Relaxed structures from a DFT study of C at the coincidence interface of Ru(0001) with N-terminated WC-type TaN(0001)

They can include metastable forms and reference structures, such as a clean host or a free molecule. Learned potentials proposed many of the starting structures, and made any amorphous part.

A periodic cell (CN52Ru95Ta39), relaxed in r2SCAN with the first 42 atoms held:
187
Lattice="10.8172 0 0 -5.4086 9.368 0 -5.4086 3.1227 22.3276" pbc="T T T"
Ta 5.382 3.135 19.034
Ta -2.513 3.827 19.01
Ta 0.411 4.533 19.034
Ta 3.305 5.283 19.022
Ta -4.585 6.02 19.01
Ta -1.65 6.718 19.01
Ta 1.244 7.453 19.029
Ta -6.669 8.159 19.029
Ta -3.723 8.896 19.034
Ta -0.824 9.621 19.022
Ta -8.732 10.321 19.029
Ta -5.82 11.028 19.022
Ta -2.916 11.767 19.061
N -2.916 5.522 20.111
N -0.888 3.342 20.158
N -5.817 4.856 20.158
N -0.02 6.228 20.165
N -4.975 7.676 20.165
N -2.042 8.367 20.158
N -9.161 12.029 20.165
N 2.049 4.13 20.273
N 2.893 6.957 20.268
N 0.831 9.142 20.268
N -7.063 9.834 20.268
N -4.194 10.517 20.273
N -1.194 11.285 20.273
Ru 2.553 5.537 21.945
Ru -0.228 10.146 21.945
Ru -5.663 10.25 21.945
Ru 3.923 3.107 22.012
Ru 1.165 3.283 22.012
Ru -6.988 7.843 22.005
Ru 1.131 7.888 22.005
Ru -8.298 10.202 22.005
Ru -3.017 10.175 22.012
Ru -4.207 3.129 22.051
Ru -1.509 3.239 22.06
Ru -5.596 5.445 22.06
Ru -2.916 5.522 22.095
Ru -0.198 5.599 22.051
Ru -4.342 7.836 22.051
Ru -1.642 7.881 22.06
Ru -2.901 5.536 1.736
Ru -0.203 0.845 1.788
Ru 5.225 0.85 1.79
Ru 7.931 0.849 1.753
Ru 2.504 0.852 1.803
Ru -1.544 3.197 1.752
Ru 1.16 3.201 1.801
Ru 3.866 3.188 1.802
Ru 6.589 3.186 1.759
Ru 5.214 5.533 1.764
Ru -0.198 5.563 1.759
Ru 2.51 5.55 1.792
Ru -4.269 7.863 1.762
Ru -1.55 7.883 1.756
Ru 1.159 7.894 1.754
Ru 3.851 7.867 1.758
Ru -0.167 2.427 3.901
Ru 2.531 2.429 3.928
Ru 5.238 2.433 3.918
Ru 7.944 2.426 3.886
Ru -1.525 4.777 3.865
Ru 1.172 4.772 3.9
Ru 3.878 4.772 3.915
Ru 6.585 4.769 3.873
Ru -2.882 7.117 3.881
Ru -0.178 7.128 3.886
Ru 2.523 7.117 3.926
Ru 5.224 7.109 3.898
Ru -4.229 9.462 3.912
Ru -1.529 9.469 3.916
Ru 1.181 9.469 3.915
Ru 3.883 9.452 3.904
Ru -1.502 3.237 6.035
Ru 3.916 3.227 6.045
Ru -2.86 5.573 6.022
Ru -0.158 5.589 6.029
Ru -4.198 7.921 6.016
Ru 1.198 7.929 6.032
Ru 3.902 7.923 6.048
Ru -0.154 0.89 6.052
Ru 2.549 0.9 6.079
Ru 5.269 0.898 6.082
Ru 7.963 0.89 6.051
Ru 1.2 3.24 6.051
Ru 6.608 3.233 6.051
Ru 2.549 5.581 6.052
Ru 5.265 5.575 6.063
Ru -1.506 7.914 6.051
Ru -1.483 4.813 8.128
Ru -0.128 2.458 8.165
Ru 2.611 2.511 8.214
Ru 5.269 2.502 8.245
Ru 7.985 2.469 8.155
Ru 1.197 4.815 8.159
Ru 3.946 4.793 8.2
Ru 6.625 4.814 8.16
Ru -2.855 7.148 8.157
Ru -0.118 7.164 8.154
Ru 2.539 7.177 8.214
Ru 5.328 7.189 8.183
Ru -4.198 9.503 8.204
Ru -1.491 9.507 8.188
Ru 1.225 9.489 8.212
Ru 3.916 9.507 8.186
C 4.007 6.351 9.454
Ru 6.746 3.176 10.238
Ru -1.393 3.295 10.209
Ru 1.281 3.347 10.212
Ru -2.844 5.566 10.187
Ru -0.162 5.685 10.195
Ru -1.562 7.961 10.211
Ru -2.868 10.345 10.239
Ru -4.124 7.993 10.281
Ru 1.124 7.992 10.323
Ru -5.503 10.349 10.317
Ru -0.191 10.266 10.304
Ru 2.629 10.323 10.255
Ru 4.095 3.283 10.435
Ru 2.515 5.558 10.429
Ru 3.993 8.001 10.479
N 4.123 1.851 12.023
N 1.975 4.047 12.044
N 4.895 4.677 12.033
N -5.111 7.624 11.999
N 0.771 9.079 12.038
N -7.132 9.776 11.99
N -4.232 10.494 12.022
N 6.99 2.612 12.131
N -0.931 3.306 12.143
N -2.981 5.471 12.13
N -0.059 6.151 12.136
N 2.835 6.89 12.06
N -2.084 8.322 12.116
Ta 2.436 2.337 13.238
Ta -4.676 5.947 13.187
Ta -3.799 8.823 13.227
Ta 5.328 3.08 13.258
Ta -2.568 3.791 13.26
Ta 0.356 4.49 13.274
Ta 3.277 5.219 13.25
Ta -1.717 6.668 13.264
Ta 1.193 7.407 13.261
Ta -6.718 8.115 13.272
Ta -0.878 9.562 13.264
Ta 2.036 10.272 13.251
Ta -5.871 10.978 13.25
N -3.788 2.607 14.748
N 2.035 4.031 14.735
N 4.937 4.772 14.727
N -2.957 5.487 14.742
N -0.034 6.206 14.749
N 2.867 6.929 14.735
N -5.04 7.646 14.712
N -2.113 8.374 14.738
N 0.799 9.098 14.73
N -7.11 9.806 14.722
N -4.197 10.521 14.719
N -1.3 11.256 14.736
N -0.871 3.312 14.752
Ta 2.465 2.37 16.146
Ta 5.372 3.096 16.143
Ta -2.53 3.812 16.137
Ta 0.386 4.528 16.148
Ta 3.292 5.254 16.141
Ta -4.611 5.978 16.117
Ta -1.694 6.698 16.136
Ta 1.218 7.419 16.145
Ta -6.688 8.137 16.143
Ta -3.772 8.857 16.132
Ta -0.862 9.585 16.141
Ta 2.05 10.302 16.141
Ta -5.852 11.015 16.14
N -3.768 2.62 17.541
N -0.851 3.324 17.537
N 4.956 4.793 17.532
N -2.939 5.506 17.517
N -0.017 6.226 17.541
N -5.014 7.667 17.533
N -2.09 8.399 17.534
N 2.055 4.054 17.563
N 2.883 6.947 17.559
N 0.818 9.118 17.559
N -7.088 9.822 17.558
N -4.169 10.545 17.559
N -1.274 11.281 17.562

A periodic cell (CN52Ru96Ta39), relaxed in r2SCAN with the first 42 atoms held:
188
Lattice="10.8172 0 0 -5.4086 9.368 0 -5.4086 3.1227 22.3276" pbc="T T T"
Ta 5.382 3.135 19.034
Ta -2.513 3.827 19.01
Ta 0.411 4.533 19.034
Ta 3.305 5.283 19.022
Ta -4.585 6.02 19.01
Ta -1.65 6.718 19.01
Ta 1.244 7.453 19.029
Ta -6.669 8.159 19.029
Ta -3.723 8.896 19.034
Ta -0.824 9.621 19.022
Ta -8.732 10.321 19.029
Ta -5.82 11.028 19.022
Ta -2.916 11.767 19.061
N -2.916 5.522 20.111
N -0.888 3.342 20.158
N -5.817 4.856 20.158
N -0.02 6.228 20.165
N -4.975 7.676 20.165
N -2.042 8.367 20.158
N -9.161 12.029 20.165
N 2.049 4.13 20.273
N 2.893 6.957 20.268
N 0.831 9.142 20.268
N -7.063 9.834 20.268
N -4.194 10.517 20.273
N -1.194 11.285 20.273
Ru 2.553 5.537 21.945
Ru -0.228 10.146 21.945
Ru -5.663 10.25 21.945
Ru 3.923 3.107 22.012
Ru 1.165 3.283 22.012
Ru -6.988 7.843 22.005
Ru 1.131 7.888 22.005
Ru -8.298 10.202 22.005
Ru -3.017 10.175 22.012
Ru -4.207 3.129 22.051
Ru -1.509 3.239 22.06
Ru -5.596 5.445 22.06
Ru -2.916 5.522 22.095
Ru -0.198 5.599 22.051
Ru -4.342 7.836 22.051
Ru -1.642 7.881 22.06
Ru 7.917 0.832 1.747
Ru -1.561 3.183 1.75
Ru -2.916 5.523 1.735
Ru 5.199 5.519 1.749
Ru -1.566 7.865 1.749
Ru 1.14 7.879 1.747
Ru 3.834 7.855 1.747
Ru -0.219 0.828 1.777
Ru 2.487 0.836 1.797
Ru 5.21 0.836 1.777
Ru 1.143 3.187 1.797
Ru 3.851 3.175 1.796
Ru 6.574 3.172 1.753
Ru -0.216 5.547 1.754
Ru 2.489 5.534 1.777
Ru -4.286 7.848 1.753
Ru -0.21 2.393 3.893
Ru 2.493 2.399 3.908
Ru 5.206 2.397 3.897
Ru 7.911 2.395 3.873
Ru -1.556 4.741 3.87
Ru 1.139 4.748 3.897
Ru 3.84 4.742 3.893
Ru 6.548 4.736 3.87
Ru -2.918 7.088 3.871
Ru -0.211 7.092 3.874
Ru 2.487 7.085 3.894
Ru 5.191 7.077 3.874
Ru -4.272 9.419 3.898
Ru -1.557 9.429 3.893
Ru 1.147 9.431 3.894
Ru 3.849 9.417 3.895
Ru -1.563 3.18 6.034
Ru 1.104 3.203 6.006
Ru 3.886 3.203 6.005
Ru 6.556 3.175 6.035
Ru -2.914 5.523 6.017
Ru -0.208 5.529 6.035
Ru 2.486 5.536 6.041
Ru 5.198 5.525 6.034
Ru -4.274 7.863 6.035
Ru -1.56 7.864 6.033
Ru 1.147 7.872 6.032
Ru 3.838 7.865 6.032
Ru -5.627 10.194 6.041
Ru -2.915 10.161 6.005
Ru -0.195 10.206 6.041
Ru 2.497 10.198 6.032
Ru 2.495 2.399 7.947
Ru 7.904 2.385 8.139
Ru -1.559 4.74 8.124
Ru 6.549 4.74 8.124
Ru -2.915 7.087 8.123
Ru -0.198 7.091 8.139
Ru 5.186 7.091 8.139
Ru -0.205 2.401 8.165
Ru 5.181 2.405 8.2
Ru 1.147 4.723 8.2
Ru 3.846 4.737 8.166
Ru 2.491 7.086 8.189
Ru -4.252 9.438 8.2
Ru -1.565 9.429 8.165
Ru 1.147 9.427 8.19
Ru 3.846 9.421 8.189
C 2.496 2.401 9.826
Ru 6.66 3.136 10.186
Ru -1.532 3.227 10.187
Ru -2.914 5.523 10.165
Ru 5.225 5.474 10.187
Ru -0.224 5.639 10.186
Ru -4.359 7.794 10.187
Ru -1.618 7.868 10.186
Ru 2.512 5.53 10.266
Ru 3.852 7.812 10.288
Ru 1.093 7.884 10.288
Ru -5.633 10.218 10.266
Ru -0.214 10.189 10.266
Ru 2.539 10.238 10.287
Ru 4.092 3.219 10.57
Ru 0.99 3.371 10.572
Ru -3.003 9.979 10.572
N 2.926 6.955 11.993
N 0.814 9.115 11.992
N -7.076 9.863 11.993
N 4.179 1.925 12.119
N 7.014 2.692 12.123
N -0.825 3.347 12.088
N 2.06 4.096 12.12
N 4.973 4.798 12.087
N -2.915 5.522 12.143
N -0.021 6.168 12.123
N -4.922 7.705 12.123
N -2.076 8.419 12.088
N -4.17 10.544 12.119
Ta -2.504 3.822 13.245
Ta -4.593 6.015 13.244
Ta -1.65 6.727 13.245
Ta 1.251 7.441 13.234
Ta -6.661 8.17 13.235
Ta 2.073 10.322 13.234
Ta 2.493 2.399 13.311
Ta 5.385 3.122 13.304
Ta 0.42 4.543 13.305
Ta 3.317 5.305 13.277
Ta -3.735 8.9 13.304
Ta -0.811 9.6 13.276
Ta -5.845 11.028 13.277
N -3.75 2.639 14.745
N -0.843 3.337 14.749
N 4.973 4.819 14.749
N -2.916 5.522 14.739
N -0.002 6.241 14.746
N 2.904 6.971 14.719
N -4.995 7.686 14.745
N -2.06 8.409 14.749
N 0.838 9.125 14.719
N -7.08 9.837 14.719
N 2.073 4.08 14.771
N -4.162 10.563 14.771
N -1.25 11.29 14.771
Ta -2.502 3.836 16.136
Ta -4.583 6.006 16.135
Ta -1.663 6.723 16.136
Ta 1.245 7.445 16.138
Ta -6.662 8.164 16.138
Ta 2.078 10.324 16.138
Ta 2.493 2.399 16.174
Ta 5.401 3.124 16.158
Ta 0.411 4.555 16.158
Ta 3.319 5.285 16.15
Ta -3.742 8.886 16.158
Ta -0.829 9.608 16.15
Ta -5.828 11.04 16.15
N -3.747 2.634 17.541
N -0.837 3.342 17.54
N 4.974 4.811 17.54
N -2.916 5.522 17.519
N 0 6.245 17.541
N -5.001 7.685 17.541
N -2.067 8.412 17.54
N 2.07 4.074 17.572
N 2.898 6.967 17.558
N 0.837 9.132 17.558
N -7.075 9.835 17.558
N -4.155 10.564 17.571
N -1.254 11.295 17.571

A slab (CN52Ru96Ta39), relaxed in r2SCAN with the first 42 atoms held:
188
Lattice="10.8172 0 0 -5.4086 9.368 0 0 0 33.39" pbc="T T F"
Ta 4.583 0.255 13.347
Ta -0.413 1.661 13.347
Ta 8.302 3.828 13.335
Ta 3.303 5.285 13.347
Ta 6.23 6.021 13.335
Ta -1.652 6.719 13.335
Ta 7.492 0.954 13.354
Ta 2.491 2.4 13.387
Ta 5.381 3.136 13.359
Ta 0.409 4.535 13.359
Ta 1.243 7.454 13.354
Ta 4.147 8.16 13.354
Ta -3.725 8.898 13.359
N -2.918 5.523 14.436
N 7.064 2.662 14.49
N -0.89 3.343 14.483
N 4.998 4.857 14.483
N -0.022 6.229 14.49
N 5.84 7.677 14.49
N -2.044 8.369 14.483
N 9.161 0.468 14.593
N 1.214 1.15 14.598
N 4.213 1.919 14.598
N 2.047 4.132 14.598
N 2.891 6.958 14.593
N 0.83 9.143 14.593
Ru 2.39 0.808 16.337
Ru 5.179 0.779 16.27
Ru 7.926 0.835 16.33
Ru -0.256 0.883 16.27
Ru 3.921 3.108 16.337
Ru 1.163 3.284 16.337
Ru 2.551 5.538 16.27
Ru 3.827 7.844 16.33
Ru 1.129 7.889 16.33
Ru 6.608 3.131 16.376
Ru -1.511 3.24 16.385
Ru 5.219 5.446 16.385
Ru -2.918 5.523 16.42
Ru -0.2 5.601 16.376
Ru -4.344 7.837 16.376
Ru -1.644 7.882 16.385
N 9.145 0.488 6.51
N 1.241 1.208 6.515
N 4.154 1.928 6.515
N 7.065 2.649 6.506
N -0.841 3.37 6.507
N 2.074 4.09 6.515
N 4.987 4.812 6.507
N -2.919 5.531 6.499
N -0.006 6.25 6.507
N 2.907 6.973 6.51
N 5.818 7.695 6.507
N -2.087 8.412 6.507
N 0.825 9.133 6.51
Ta 4.567 0.24 7.512
Ta 7.479 0.962 7.509
Ta -0.422 1.685 7.512
Ta 2.49 2.402 7.522
Ta 5.399 3.123 7.512
Ta 8.312 3.844 7.501
Ta 0.411 4.561 7.512
Ta 3.324 5.283 7.512
Ta 6.235 6.008 7.501
Ta -1.67 6.725 7.501
Ta 1.243 7.444 7.509
Ta 4.155 8.17 7.509
Ta -3.749 8.891 7.511
N 9.148 0.476 9.092
N 1.248 1.2 9.1
N 4.152 1.922 9.1
N 7.063 2.636 9.089
N -0.834 3.356 9.09
N 2.074 4.076 9.1
N 4.981 4.8 9.09
N -2.918 5.522 9.081
N 0 6.241 9.089
N 2.905 6.964 9.092
N 5.819 7.689 9.089
N -2.083 8.41 9.09
N 0.828 9.126 9.092
Ta 4.573 0.242 10.469
Ta 7.484 0.958 10.468
Ta -0.419 1.676 10.469
Ta 2.491 2.4 10.486
Ta 5.4 3.123 10.469
Ta 8.315 3.838 10.456
Ta 0.411 4.558 10.469
Ta 3.319 5.282 10.469
Ta 6.233 6.005 10.456
Ta -1.667 6.724 10.456
Ta 1.242 7.445 10.468
Ta 4.155 8.164 10.467
Ta -3.746 8.887 10.469
N -2.918 5.522 11.846
N 9.152 0.469 11.89
N 1.253 1.196 11.896
N 4.152 1.93 11.896
N 7.067 2.638 11.869
N -0.836 3.344 11.866
N 2.067 4.074 11.896
N 4.972 4.81 11.866
N -0.003 6.244 11.869
N 2.897 6.965 11.89
N 5.817 7.686 11.869
N -2.072 8.415 11.866
N 0.832 9.134 11.89
Ru 1.14 1.635 18.41
Ru 3.83 1.611 18.404
Ru 6.529 1.605 18.412
Ru 9.247 1.622 18.411
Ru -0.2 3.958 18.438
Ru 2.504 3.954 18.404
Ru 5.185 3.952 18.437
Ru 1.163 6.295 18.41
Ru 3.847 6.307 18.407
Ru -0.212 8.642 18.406
Ru 2.491 8.645 18.388
Ru -2.921 8.659 18.437
Ru 5.191 8.668 18.418
Ru 7.892 3.96 18.452
Ru -1.562 6.298 18.451
Ru 6.548 6.31 18.453
Ru -0.214 0.849 20.534
Ru 5.188 0.834 20.54
Ru 7.896 0.842 20.535
Ru 2.503 5.517 20.541
Ru 1.139 7.861 20.527
Ru 3.847 7.865 20.536
Ru 2.485 0.842 20.571
Ru -1.568 3.186 20.562
Ru 1.148 3.185 20.571
Ru 3.844 3.172 20.567
Ru 6.551 3.175 20.559
Ru -2.92 5.52 20.571
Ru -0.21 5.529 20.557
Ru 5.2 5.519 20.56
Ru -4.277 7.863 20.564
Ru -1.569 7.86 20.556
Ru 1.138 1.62 22.717
Ru 3.842 1.62 22.716
Ru 6.55 1.617 22.71
Ru 9.25 1.617 22.708
Ru -0.213 3.961 22.689
Ru 2.49 3.962 22.716
Ru 5.194 3.961 22.709
Ru 7.899 3.958 22.714
Ru -1.564 6.305 22.702
Ru 1.141 6.307 22.698
Ru 3.841 6.308 22.707
Ru 6.544 6.308 22.713
Ru -2.918 8.649 22.692
Ru -0.21 8.647 22.695
Ru 2.49 8.646 22.677
Ru 5.192 8.646 22.713
Ru -0.215 0.839 24.805
Ru 5.194 0.839 24.831
Ru 7.9 0.838 24.844
Ru -1.565 3.18 24.846
Ru 1.137 3.18 24.849
Ru 3.839 3.179 24.843
Ru 6.546 3.179 24.842
Ru -2.92 5.523 24.837
Ru -0.214 5.529 24.834
Ru 2.49 5.523 24.831
Ru 5.192 5.524 24.84
Ru -4.272 7.865 24.847
Ru -1.561 7.863 24.834
Ru 1.133 7.864 24.829
Ru 3.84 7.866 24.844
Ru 2.488 0.839 24.85
Ru 3.841 1.618 26.894
Ru 6.549 1.614 26.89
Ru -0.213 4.024 26.878
Ru 2.485 3.962 26.894
Ru 5.193 3.96 26.883
Ru 7.901 3.96 26.888
Ru -1.565 6.305 26.878
Ru 1.139 6.307 26.881
Ru 3.841 6.307 26.89
Ru 6.546 6.307 26.889
Ru -2.867 8.617 26.878
Ru -0.212 8.647 26.881
Ru 2.436 8.614 26.876
Ru 1.224 1.67 26.955
Ru 9.164 1.67 26.952
Ru 5.194 8.546 26.951
C -0.216 0.838 27.913

A slab (CN52Ru96Ta39), relaxed in r2SCAN with the first 42 atoms held:
188
Lattice="10.8172 0 0 -5.4086 9.368 0 0 0 33.39" pbc="T T F"
Ta 4.583 0.255 13.347
Ta -0.413 1.661 13.347
Ta 8.302 3.828 13.335
Ta 3.303 5.285 13.347
Ta 6.23 6.021 13.335
Ta -1.652 6.719 13.335
Ta 7.492 0.954 13.354
Ta 2.491 2.4 13.387
Ta 5.381 3.136 13.359
Ta 0.409 4.535 13.359
Ta 1.243 7.454 13.354
Ta 4.147 8.16 13.354
Ta -3.725 8.898 13.359
N -2.918 5.523 14.436
N 7.064 2.662 14.49
N -0.89 3.343 14.483
N 4.998 4.857 14.483
N -0.022 6.229 14.49
N 5.84 7.677 14.49
N -2.044 8.369 14.483
N 9.161 0.468 14.593
N 1.214 1.15 14.598
N 4.213 1.919 14.598
N 2.047 4.132 14.598
N 2.891 6.958 14.593
N 0.83 9.143 14.593
Ru 2.39 0.808 16.337
Ru 5.179 0.779 16.27
Ru 7.926 0.835 16.33
Ru -0.256 0.883 16.27
Ru 3.921 3.108 16.337
Ru 1.163 3.284 16.337
Ru 2.551 5.538 16.27
Ru 3.827 7.844 16.33
Ru 1.129 7.889 16.33
Ru 6.608 3.131 16.376
Ru -1.511 3.24 16.385
Ru 5.219 5.446 16.385
Ru -2.918 5.523 16.42
Ru -0.2 5.601 16.376
Ru -4.344 7.837 16.376
Ru -1.644 7.882 16.385
N 9.145 0.488 6.511
N 1.241 1.208 6.515
N 4.154 1.928 6.516
N 7.065 2.648 6.507
N -0.841 3.37 6.507
N 2.074 4.09 6.516
N 4.987 4.812 6.507
N -2.919 5.531 6.499
N -0.006 6.25 6.507
N 2.907 6.973 6.511
N 5.818 7.695 6.507
N -2.087 8.412 6.507
N 0.825 9.133 6.511
Ta 4.567 0.24 7.512
Ta 7.479 0.962 7.509
Ta -0.422 1.685 7.512
Ta 2.49 2.402 7.523
Ta 5.399 3.123 7.512
Ta 8.312 3.844 7.502
Ta 0.411 4.561 7.512
Ta 3.324 5.283 7.512
Ta 6.235 6.008 7.502
Ta -1.67 6.725 7.502
Ta 1.243 7.444 7.509
Ta 4.155 8.17 7.509
Ta -3.749 8.891 7.512
N 9.148 0.476 9.092
N 1.248 1.2 9.1
N 4.151 1.922 9.1
N 7.063 2.636 9.089
N -0.834 3.356 9.09
N 2.074 4.076 9.1
N 4.981 4.8 9.09
N -2.918 5.522 9.082
N 0 6.241 9.089
N 2.905 6.964 9.092
N 5.819 7.689 9.089
N -2.083 8.41 9.09
N 0.828 9.126 9.092
Ta 4.573 0.242 10.469
Ta 7.484 0.959 10.468
Ta -0.419 1.676 10.469
Ta 2.491 2.4 10.486
Ta 5.4 3.123 10.469
Ta 8.315 3.838 10.456
Ta 0.411 4.558 10.469
Ta 3.319 5.282 10.469
Ta 6.233 6.005 10.456
Ta -1.667 6.724 10.456
Ta 1.242 7.445 10.468
Ta 4.155 8.164 10.468
Ta -3.746 8.887 10.469
N -2.918 5.522 11.846
N 9.152 0.469 11.89
N 1.253 1.197 11.896
N 4.152 1.93 11.896
N 7.067 2.638 11.869
N -0.836 3.344 11.866
N 2.068 4.074 11.896
N 4.972 4.809 11.866
N -0.003 6.244 11.869
N 2.897 6.965 11.89
N 5.817 7.686 11.869
N -2.072 8.415 11.866
N 0.832 9.134 11.89
Ru 1.137 1.634 18.405
Ru 3.831 1.611 18.402
Ru 6.528 1.604 18.413
Ru 9.248 1.62 18.406
Ru -0.201 3.958 18.441
Ru 2.505 3.956 18.405
Ru 5.185 3.952 18.438
Ru 1.162 6.294 18.411
Ru 3.845 6.306 18.405
Ru 6.549 6.31 18.448
Ru -0.213 8.643 18.408
Ru 2.49 8.646 18.391
Ru -2.921 8.66 18.438
Ru 5.19 8.672 18.41
Ru 7.894 3.96 18.451
Ru -1.56 6.298 18.451
Ru -0.216 0.849 20.546
Ru 5.191 0.83 20.546
Ru 7.893 0.838 20.534
Ru 2.499 5.52 20.545
Ru 1.138 7.865 20.534
Ru 3.845 7.868 20.526
Ru 2.484 0.843 20.568
Ru -1.566 3.185 20.561
Ru 1.146 3.186 20.566
Ru 3.843 3.169 20.569
Ru 6.55 3.172 20.556
Ru -2.916 5.523 20.568
Ru -0.21 5.529 20.563
Ru 5.199 5.519 20.554
Ru -4.277 7.866 20.555
Ru -1.568 7.862 20.555
Ru 1.137 1.616 22.711
Ru 3.845 1.617 22.717
Ru 6.547 1.614 22.725
Ru 9.245 1.614 22.708
Ru -0.216 3.963 22.705
Ru 2.492 3.965 22.711
Ru 5.189 3.963 22.696
Ru 7.901 3.961 22.7
Ru -1.564 6.302 22.702
Ru 1.139 6.311 22.712
Ru 3.838 6.304 22.691
Ru 6.544 6.306 22.703
Ru -0.209 8.65 22.721
Ru 2.487 8.648 22.713
Ru 5.193 8.65 22.696
Ru -2.922 8.651 22.695
Ru -0.22 0.836 24.831
Ru 2.488 0.835 24.837
Ru -1.571 3.181 24.834
Ru 1.136 3.181 24.832
Ru 3.843 3.182 24.837
Ru 6.544 3.196 24.804
Ru -2.918 5.521 24.837
Ru -0.218 5.525 24.834
Ru 2.491 5.527 24.831
Ru 5.186 5.522 24.834
Ru -4.274 7.871 24.835
Ru -1.581 7.86 24.803
Ru 3.854 7.856 24.798
Ru 5.194 0.838 24.85
Ru 7.895 0.837 24.851
Ru 1.136 7.868 24.851
Ru 1.135 1.619 26.88
Ru 3.792 1.649 26.895
Ru 9.296 1.647 26.891
Ru -0.217 3.965 26.877
Ru 2.488 3.962 26.879
Ru 5.19 3.955 26.878
Ru 7.897 3.953 26.875
Ru -1.559 6.308 26.875
Ru 1.137 6.252 26.89
Ru 3.833 6.307 26.878
Ru 6.543 6.304 26.87
Ru -2.917 8.653 26.878
Ru 5.186 8.651 26.877
Ru 6.538 1.716 26.994
Ru -0.299 8.599 26.996
Ru 2.571 8.598 26.988
C 6.548 0.059 27.952
